Relaxed surfaces of CsAs2Al9Si7Th6 (P-6m2)

Miller indices refer to the conventional cell with roughly a = 4.2 Å, c = 37.3 Å. A slab's termination, or an adsorbate's site, needn't be the most stable one. Unless it was free, the lattice is the bulk crystal's, which may come from another functional.

A (0001) slab (18 Al, 4 As, 2 Cs, 14 Si and 12 Th atoms), relaxed in r2SCAN:
50
Lattice="4.2252 0 0 0 7.3183 0 0 0 52.9105" pbc="T T F"
Cs 0 7.304 8.318
As 0 2.447 10.899
As 2.113 6.097 10.915
Al 2.113 1.243 11.625
Al 0 4.863 11.6
Al 0 2.436 13.499
Al 2.113 6.106 13.512
Si 2.113 1.222 14.085
Si 0 4.879 14.063
Th 2.113 3.664 15.943
Th 0 7.313 15.945
Al 2.113 1.22 18.024
Si 0 2.441 17.981
Al 0 4.878 18.026
Si 2.113 6.1 17.984
Th 0 0 20.091
Th 2.113 3.658 20.091
Si 2.113 1.219 22.228
Al 0 2.439 22.227
Si 0 4.878 22.228
Al 2.113 6.097 22.227
Th 0 -0.001 24.347
Th 2.113 3.659 24.348
Al 2.113 1.219 26.455
Si 0 2.439 26.456
Al 0 4.878 26.456
Si 2.113 6.098 26.455
Th 0 -0.001 28.563
Th 2.113 3.659 28.563
Si 2.113 1.219 30.682
Al 0 2.438 30.684
Si 0 4.878 30.682
Al 2.113 6.098 30.684
Th 2.113 3.659 32.819
Th 0 7.317 32.819
Al 2.113 1.219 34.884
Si 0 2.441 34.927
Al 0 4.879 34.887
Si 2.113 6.1 34.93
Th 0 0.005 36.968
Th 2.113 3.654 36.966
Si 2.113 1.22 38.848
Si 0 4.881 38.825
Al 0 2.447 39.399
Al 2.113 6.095 39.411
Al 2.113 1.204 41.311
Al 0 4.902 41.286
As 0 2.438 41.995
As 2.113 6.106 42.011
Cs 2.113 3.645 44.593

A (0001) slab with Al7CsSi7Th6 beyond the crystal's formula (34 Al, 6 As, 4 Cs, 28 Si and 24 Th atoms), relaxed in r2SCAN:
96
Lattice="4.2252 0 0 0 7.3183 0 0 0 89.4411" pbc="T T F"
Cs 0 0.81 10.196
As 2.113 5.352 10.781
Al 0 4.333 11.655
Al 2.113 6.03 13.231
Al 0 2.464 13.415
Si 2.113 1.185 13.911
Si 0 4.913 14.157
Th 0 0.046 15.926
Th 2.113 3.644 15.955
Si 2.113 6.111 17.939
Al 2.113 1.229 18.032
Si 0 2.453 17.974
Al 0 4.898 18.036
Th 0 0.012 20.091
Th 2.113 3.675 20.094
Si 2.113 1.234 22.216
Al 0 2.453 22.222
Si 0 4.893 22.22
Al 2.113 6.113 22.224
Th 0 0.015 24.34
Th 2.113 3.673 24.339
Al 2.113 1.234 26.448
Al 0 4.894 26.448
Si 0 2.454 26.456
Si 2.113 6.113 26.454
Th 0 0.014 28.561
Th 2.113 3.674 28.562
Si 2.113 1.235 30.68
Al 0 2.454 30.683
Si 0 4.894 30.68
Al 2.113 6.113 30.684
Th 0 0.015 32.818
Th 2.113 3.674 32.818
Al 2.113 1.234 34.888
Si 0 2.456 34.925
Al 0 4.893 34.888
Si 2.113 6.115 34.925
Th 0 0.013 36.966
Th 2.113 3.672 36.966
Si 2.113 1.233 38.836
Si 0 4.892 38.836
Al 0 2.453 39.384
Al 2.113 6.112 39.384
Al 2.113 1.236 41.28
Al 0 4.895 41.28
As 0 2.455 41.993
As 2.113 6.114 41.993
Cs 0 0.015 44.721
Cs 2.113 3.674 44.721
As 0 2.455 47.448
As 2.113 6.114 47.448
Al 2.113 1.236 48.161
Al 0 4.895 48.161
Al 0 2.453 50.057
Al 2.113 6.112 50.057
Si 2.113 1.233 50.606
Si 0 4.892 50.606
Th 0 0.013 52.475
Th 2.113 3.672 52.475
Si 0 2.456 54.516
Si 2.113 6.115 54.516
Al 2.113 1.234 54.553
Al 0 4.893 54.554
Th 0 0.015 56.623
Th 2.113 3.674 56.623
Si 2.113 1.235 58.761
Al 0 2.454 58.758
Si 0 4.894 58.761
Al 2.113 6.113 58.757
Th 0 0.014 60.88
Th 2.113 3.674 60.879
Al 2.113 1.234 62.993
Si 0 2.454 62.985
Al 0 4.894 62.993
Si 2.113 6.113 62.987
Th 0 0.015 65.101
Th 2.113 3.673 65.102
Si 2.113 1.234 67.225
Al 0 2.453 67.219
Si 0 4.893 67.221
Al 2.113 6.113 67.217
Th 2.113 3.675 69.347
Th 0 0.012 69.35
Al 2.113 1.229 71.409
Al 0 4.898 71.405
Si 0 2.453 71.467
Si 2.113 6.111 71.502
Th 0 0.046 73.515
Th 2.113 3.644 73.486
Si 0 4.913 75.284
Si 2.113 1.185 75.531
Al 0 2.464 76.027
Al 2.113 6.03 76.21
Al 0 4.333 77.786
As 2.113 5.352 78.66
Cs 0 0.81 79.245

A (0001) slab with Al7Cs3Si7Th6 beyond the crystal's formula (34 Al, 6 As, 6 Cs, 28 Si and 24 Th atoms), relaxed in r2SCAN:
98
Lattice="4.2252 0 0 0 7.3183 0 0 0 89.4411" pbc="T T F"
Cs 2.113 1.763 7.806
Cs 0 5.358 10.236
As 0 1.856 10.754
Al 2.113 0.831 11.667
Al 0 2.503 13.254
Al 2.113 6.203 13.376
Si 0 4.953 13.936
Si 2.113 1.362 14.13
Th 0 0.078 15.942
Th 2.113 3.806 15.937
Si 0 2.548 17.934
Al 2.113 1.335 18.018
Al 0 4.986 18.026
Si 2.113 6.211 17.969
Th 0 0.114 20.08
Th 2.113 3.766 20.078
Si 2.113 1.33 22.213
Al 0 2.549 22.212
Si 0 4.989 22.21
Al 2.113 6.208 22.211
Th 0 0.109 24.331
Th 2.113 3.769 24.332
Al 2.113 1.329 26.441
Si 0 2.548 26.445
Al 0 4.987 26.441
Si 2.113 6.207 26.447
Th 0 0.108 28.554
Th 2.113 3.767 28.554
Si 2.113 1.328 30.674
Al 0 2.547 30.677
Si 0 4.987 30.673
Al 2.113 6.206 30.676
Th 0 0.107 32.812
Th 2.113 3.767 32.812
Al 2.113 1.326 34.882
Si 0 2.548 34.92
Al 0 4.985 34.882
Si 2.113 6.207 34.92
Th 0 0.105 36.961
Th 2.113 3.764 36.961
Si 2.113 1.325 38.831
Si 0 4.984 38.831
Al 0 2.545 39.381
Al 2.113 6.204 39.381
Al 2.113 1.328 41.277
Al 0 4.987 41.277
As 0 2.547 41.991
As 2.113 6.206 41.99
Cs 0 0.107 44.721
Cs 2.113 3.766 44.721
As 0 2.547 47.451
As 2.113 6.206 47.451
Al 2.113 1.328 48.164
Al 0 4.987 48.164
Al 0 2.545 50.06
Al 2.113 6.204 50.06
Si 2.113 1.325 50.61
Si 0 4.984 50.61
Th 0 0.105 52.48
Th 2.113 3.764 52.48
Si 0 2.548 54.521
Si 2.113 6.207 54.521
Al 2.113 1.326 54.559
Al 0 4.985 54.559
Th 0 0.107 56.629
Th 2.113 3.767 56.629
Si 2.113 1.328 58.767
Al 0 2.547 58.764
Si 0 4.987 58.768
Al 2.113 6.206 58.765
Th 0 0.108 60.887
Th 2.113 3.767 60.887
Al 2.113 1.329 63
Si 0 2.548 62.996
Al 0 4.987 63
Si 2.113 6.207 62.994
Th 0 0.109 65.11
Th 2.113 3.769 65.109
Si 2.113 1.33 67.229
Al 0 2.549 67.229
Si 0 4.989 67.231
Al 2.113 6.208 67.23
Th 0 0.114 69.361
Th 2.113 3.766 69.363
Al 2.113 1.335 71.423
Al 0 4.986 71.415
Si 0 2.548 71.508
Si 2.113 6.211 71.472
Th 0 0.078 73.499
Th 2.113 3.806 73.504
Si 2.113 1.362 75.311
Si 0 4.953 75.505
Al 2.113 6.203 76.065
Al 0 2.503 76.188
Al 2.113 0.831 77.774
As 0 1.856 78.687
Cs 0 5.358 79.205
Cs 2.113 1.763 81.635
